Relaxed structures: SrSn0.25Ti0.75O3/CaHfO3 on SrTiO3(001)

Each layer is strained to the substrate's lattice, and an alloy is one ordered cell. In a superlattice, the layers' middles were held while the interfaces relaxed.

A superlattice of the two layers (Ca11Hf11O72Sn3Sr13Ti10), relaxed in r2SCAN:
120
Lattice="5.524 0 0 0 5.524 0 0.0003 -0.0018 48.1082" pbc="T T T"
Ti 2.692 2.735 0.065
Hf 0.016 5.491 0.05
O 3.856 1.187 0.301
O 4.344 3.868 0.313
Ca 5.477 2.537 1.927
Ca 2.784 5.276 1.92
O 0.487 0.175 2.037
O 2.293 2.904 1.973
O 3.782 1.013 3.6
O 4.48 3.786 3.593
Hf 2.776 2.747 4.032
Hf 5.494 5.517 4.053
O 1.076 1.66 4.47
O 1.669 4.413 4.455
Ca 2.687 0.246 6.035
O 3.313 2.559 6.048
Ca 0.065 3.008 6.044
O 4.962 5.318 6.061
O 1.07 1.689 7.641
O 1.692 4.451 7.641
Hf 0 0 8.08
Hf 2.762 2.762 8.08
O 3.832 1.073 8.518
O 4.454 3.835 8.518
O 0.55 0.196 10.1
Ca 5.468 2.506 10.1
O 2.212 2.958 10.1
Ca 2.818 5.268 10.1
O 3.832 1.073 11.681
O 4.454 3.835 11.681
Hf 0 0 12.119
Hf 2.762 2.762 12.119
O 1.07 1.689 12.558
O 1.692 4.451 12.558
Ca 2.706 0.256 14.139
O 3.312 2.566 14.139
Ca 0.056 3.018 14.139
O 4.974 5.328 14.139
O 1.073 1.689 15.701
O 1.684 4.451 15.723
Hf 5.517 0.013 16.148
Hf 2.761 2.765 16.155
O 3.823 1.073 16.594
O 4.452 3.843 16.604
O 0.539 0.239 18.161
Ca 5.456 2.538 18.199
O 2.219 2.932 18.17
Ca 2.81 5.276 18.206
O 3.839 1.105 19.812
O 4.445 3.867 19.799
Hf 0.03 0.013 20.156
Hf 2.727 2.773 20.188
O 1.765 4.541 20.41
O 1.009 1.772 20.639
O 5.22 5.331 22.219
Sr 2.726 0.163 22.301
O 3.15 2.761 22.277
Ca 5.504 2.943 22.355
O 1.179 1.658 23.978
O 1.612 4.315 24.109
Sn 5.514 0.029 24.228
Ti 2.801 2.793 24.232
O 3.879 1.203 24.416
O 4.323 3.908 24.459
O 2.598 2.742 26.242
O 0.178 0.052 26.267
Sr 0.015 2.734 26.297
Sr 2.771 5.488 26.305
O 4.206 1.431 28.149
O 4.092 4.19 28.121
Ti 2.75 2.739 28.202
Ti 0.014 5.509 28.203
O 1.458 1.302 28.295
O 1.315 4.066 28.262
Sr 5.514 2.754 30.136
Sr 2.773 5.51 30.138
O 5.466 5.511 30.135
O 2.81 2.771 30.177
Sn 0 -0.001 32.176
O 3.862 1.168 32.178
O 1.169 1.661 32.175
Ti 2.762 2.761 32.176
O 4.355 3.861 32.178
O 1.662 4.355 32.175
O 0.003 -0.001 34.221
Sr 2.762 -0.001 34.226
Sr 0 2.761 34.226
O 2.76 2.761 34.183
Ti 0 -0.001 36.159
O 1.472 1.291 36.161
O 4.232 1.47 36.158
Ti 2.762 2.761 36.159
O 1.292 4.052 36.161
O 4.053 4.231 36.158
Sr 2.762 -0.001 38.093
O 5.522 -0.001 38.097
Sr 0 2.761 38.093
O 2.764 2.761 38.135
Sn 0.002 0.003 40.147
O 1.166 1.668 40.118
O 1.666 4.363 40.116
O 3.869 1.179 40.178
Ti 2.748 2.767 40.154
O 4.352 3.871 40.177
O 0.093 0.006 42.195
Sr 2.756 0.007 42.194
Sr 0.005 2.768 42.195
O 2.678 2.772 42.158
O 4.19 1.443 44.043
O 4.089 4.206 44.047
Ti 5.512 0.025 44.136
O 1.412 1.359 44.229
Ti 2.774 2.788 44.155
O 1.34 4.12 44.232
Sr 2.759 0.054 46.035
Sr 5.512 2.804 46.03
O 2.953 2.744 46.114
O 5.327 5.517 46.085
O 1.146 1.697 47.909
O 1.701 4.386 47.917
